Relaxed structures: Fm-3m TiN(100) on Ibam SiSe2(010)

4 cells of TiN(100) on 1 of SiSe2(010), with [01-1] along [001]; the film is strained by +0.4% and −2.3% in the plane and +0.5% along its normal. The learned potential PET-MAD placed the film on the substrate, for up to three pairs of terminations. DFT then relaxed up to 6 Å on each side of the interface, with the rest of the substrate held and the rest of the film rigid, and the same atoms of each slab alone.

The interface (24 N, 16 Se, 8 Si and 24 Ti atoms), relaxed in r2SCAN+rVV10:
72
Lattice="5.8508 0 0 0 6.0077 0 0 0 44.8" pbc="T T F"
Se 2.925 1.771 7.254
Se 5.848 4.267 7.264
Si 1.46 3.014 8.48
Si 4.387 3.014 8.484
Se 0 1.739 9.684
Se 2.922 4.278 9.693
Se 2.925 1.283 12.147
Se 0 4.725 12.147
Si 1.463 0 13.344
Si 4.388 0 13.344
Se 0 1.283 14.54
Se 2.925 4.725 14.54
Se 2.925 1.721 16.968
Se 0 4.287 16.968
Si 1.463 3.004 18.164
Si 4.388 3.004 18.164
Se 0 1.721 19.36
Se 2.925 4.287 19.36
Se 2.923 1.287 21.731
Se 5.848 4.728 21.737
Si 1.46 0.007 22.931
Si 4.386 0.007 22.931
Se 5.848 1.415 24.054
Se 2.923 4.611 24.059
N 1.458 3.028 26.827
N 4.384 3.028 26.827
N 1.459 0.024 26.86
N 4.384 0.024 26.86
Ti 5.847 1.509 26.928
Ti 2.921 4.546 26.928
Ti 2.921 1.535 26.984
Ti 5.846 4.521 26.984
Ti 1.458 0.024 28.996
Ti 4.384 0.024 28.996
N 2.921 1.527 28.961
N 5.847 1.528 28.961
Ti 1.459 3.028 28.992
Ti 4.384 3.028 28.992
N 2.921 4.529 28.961
N 5.846 4.529 28.961
N 1.458 0.024 31.119
N 4.384 0.024 31.119
Ti 2.921 1.53 31.063
Ti 5.847 1.524 31.062
N 1.459 3.028 31.115
N 4.384 3.028 31.115
Ti 2.921 4.533 31.062
Ti 5.847 4.527 31.063
Ti 1.458 0.025 33.227
Ti 4.384 0.025 33.227
N 2.923 1.526 33.197
N 5.848 1.526 33.197
Ti 1.458 3.029 33.227
Ti 4.384 3.029 33.227
N 2.923 4.53 33.197
N 5.848 4.53 33.197
N 1.46 0.024 35.334
N 4.386 0.024 35.334
Ti 2.921 1.525 35.314
Ti 5.846 1.525 35.314
N 1.46 3.027 35.334
N 4.386 3.027 35.334
Ti 2.921 4.529 35.314
Ti 5.846 4.529 35.314
Ti 1.46 0.023 37.324
Ti 4.386 0.023 37.324
Ti 1.46 3.027 37.324
Ti 4.386 3.027 37.324
N 2.924 1.527 37.516
N 5.849 1.527 37.516
N 2.924 4.531 37.516
N 5.849 4.531 37.516

The strained slab of Fm-3m TiN(100) alone (24 N and 24 Ti atoms), relaxed in r2SCAN+rVV10:
48
Lattice="5.8508 0 0 0 6.0077 0 0 0 24" pbc="T T F"
N 1.459 0.029 6.653
N 4.384 0.029 6.653
N 1.459 3.033 6.653
N 4.384 3.033 6.653
Ti 2.922 1.531 6.832
Ti 5.847 1.531 6.832
Ti 2.922 4.535 6.832
Ti 5.847 4.534 6.832
N 2.922 1.531 8.811
N 5.847 1.531 8.811
N 2.922 4.535 8.811
N 5.847 4.535 8.811
Ti 1.459 0.029 8.851
Ti 4.384 0.029 8.851
Ti 1.459 3.033 8.851
Ti 4.385 3.033 8.851
Ti 2.922 1.531 10.906
Ti 5.848 1.531 10.906
Ti 2.922 4.535 10.906
Ti 5.848 4.534 10.906
N 1.459 0.029 10.969
N 4.385 0.029 10.969
N 1.46 3.033 10.969
N 4.385 3.033 10.969
N 2.923 1.53 13.048
N 5.848 1.53 13.048
N 2.923 4.534 13.048
N 5.848 4.534 13.048
Ti 1.459 0.03 13.078
Ti 4.384 0.03 13.078
Ti 1.459 3.034 13.078
Ti 4.384 3.034 13.078
N 1.46 0.028 15.185
N 4.386 0.028 15.185
Ti 2.921 1.53 15.164
Ti 5.847 1.53 15.164
N 1.46 3.032 15.185
N 4.386 3.032 15.185
Ti 2.921 4.534 15.164
Ti 5.847 4.534 15.164
Ti 1.461 0.027 17.174
Ti 4.386 0.027 17.174
Ti 1.461 3.031 17.174
Ti 4.386 3.031 17.174
N 2.924 1.531 17.367
N 5.85 1.531 17.367
N 2.924 4.535 17.367
N 5.85 4.535 17.367
